Relaxed crystal structures

LiInTe2 (I4/mcm), relaxed in r2SCAN:
{"group": "I4/mcm", "cell": {"a": 8.198, "c": 7.169}, "sites": [["Li", "4a", 0, 0, 0.25], ["In", "4b", 0, 0.5, 0.25], ["Te", "8h", 0.188, 0.688, 0]]}

PtIn4Te2 (I4/mcm), relaxed in r2SCAN:
{"group": "I4/mcm", "cell": {"a": 11.568, "c": 5.533}, "sites": [["Pt", "4a", 0, 0, 0.25], ["In", "16k", 0.0877, 0.2013, 0], ["Te", "8h", 0.1443, 0.6443, 0]]}

KInTe2 (I4/mcm), relaxed in r2SCAN:
{"group": "I4/mcm", "cell": {"a": 8.064, "c": 10.264}, "sites": [["K", "4b", 0, 0.5, 0.25], ["In", "4c", 0, 0, 0], ["Te", "8h", 0.2108, 0.7108, 0]]}
